Relaxed crystal structures

Ca3Al2Ge3O12 (Ia-3d), relaxed in r2SCANh:
{"group": "Ia-3d", "cell": {"a": 12.088}, "sites": [["Ca", "24c", 0.125, 0, 0.25], ["Al", "16a", 0, 0, 0], ["Ge", "24d", 0.375, 0, 0.25], ["O", "96h", 0.0333, 0.0476, 0.6477]]}

Ca4Al6O12Te (I-43m), relaxed in r2SCANh:
{"group": "I-43m", "cell": {"a": 9.146}, "sites": [["Ca", "8c", 0.197, 0.197, 0.197], ["Al", "12d", 0.25, 0.5, 0], ["O", "24g", 0.1505, 0.1505, 0.4377], ["Te", "2a", 0, 0, 0]]}

CaAl2O4 (P21/m), relaxed in r2SCANh:
{"group": "P2_1/m", "cell": {"a": 5.545, "b": 3.752, "c": 7.038, "beta": 101.39}, "sites": [["Ca", "2e", 0.2311, 0.25, 0.428], ["Al", "2e", 0.3464, 0.25, 0.8713], ["Al", "2e", 0.8442, 0.25, 0.8878], ["O", "2e", 0.0424, 0.25, 0.6972], ["O", "2e", 0.1433, 0.25, 0.0745], ["O", "2e", 0.5569, 0.25, 0.6937], ["O", "2e", 0.6421, 0.25, 0.0715]]}

CaAl2O4 (P21), relaxed in r2SCANh:
{"group": "P2_1", "cell": {"a": 8.174, "b": 8.613, "c": 5.061, "beta": 94.88}, "sites": [["Ca", "2a", 0.4697, 0, 0.262], ["Ca", "2a", 0.0309, 0.9935, 0.2023], ["Al", "2a", 0.1852, 0.8364, 0.714], ["Al", "2a", 0.7967, 0.8464, 0.7183], ["Al", "2a", 0.7125, 0.6765, 0.2105], ["Al", "2a", 0.6791, 0.1727, 0.8007], ["O", "2a", 0.2634, 0.1703, 0.4407], ["O", "2a", 0.7253, 0.3223, 0.5849], ["O", "2a", 0.3447, 0.4945, 0.3622], ["O", "2a", 0.2601, 0.99, 0.9194], ["O", "2a", 0.1633, 0.3078, 0.9412], ["O", "2a", 0.1861, 0.6678, 0.9087], ["O", "2a", 0.4883, 0.2277, 0.906], ["O", "2a", 0.9867, 0.9037, 0.6196]]}

CaAl2O4 (P21/m), relaxed in B3LYP:
{"group": "P2_1/m", "cell": {"a": 5.588, "b": 3.787, "c": 7.096, "beta": 101.41}, "sites": [["Ca", "2e", 0.2312, 0.25, 0.4281], ["Al", "2e", 0.3465, 0.25, 0.8714], ["Al", "2e", 0.8443, 0.25, 0.8879], ["O", "2e", 0.043, 0.25, 0.6977], ["O", "2e", 0.1428, 0.25, 0.0737], ["O", "2e", 0.5567, 0.25, 0.6941], ["O", "2e", 0.6419, 0.25, 0.0699]]}

Sr2AlNbO6 (Fm-3m), relaxed in r2SCANh:
{"group": "Fm-3m", "cell": {"a": 7.768}, "sites": [["Sr", "8c", 0.25, 0.25, 0.25], ["Al", "4a", 0, 0, 0], ["Nb", "4b", 0.5, 0.5, 0.5], ["O", "24e", 0.2457, 0, 0]]}

La3AlO6 (Cmc21), relaxed in r2SCANh:
{"group": "Cmc2_1", "cell": {"a": 9.355, "b": 11.765, "c": 5.628}, "sites": [["La", "4a", 0, 0.1061, 0], ["La", "8b", 0.193, 0.3924, 0.0358], ["Al", "4a", 0, 0.307, 0.5767], ["O", "4a", 0, 0.2876, 0.2647], ["O", "4a", 0, 0.4485, 0.6881], ["O", "8b", 0.1469, 0.2419, 0.7262], ["O", "8b", 0.1591, 0.0107, 0.2716]]}

AlTa2O6 (P42/mnm), relaxed in r2SCANh:
{"group": "P4_2/mnm", "cell": {"a": 4.621, "c": 8.955}, "sites": [["Al", "2a", 0, 0, 0], ["Ta", "4e", 0, 0, 0.3393], ["O", "4f", 0.2858, 0.2858, 0], ["O", "8j", 0.3053, 0.3053, 0.3397]]}
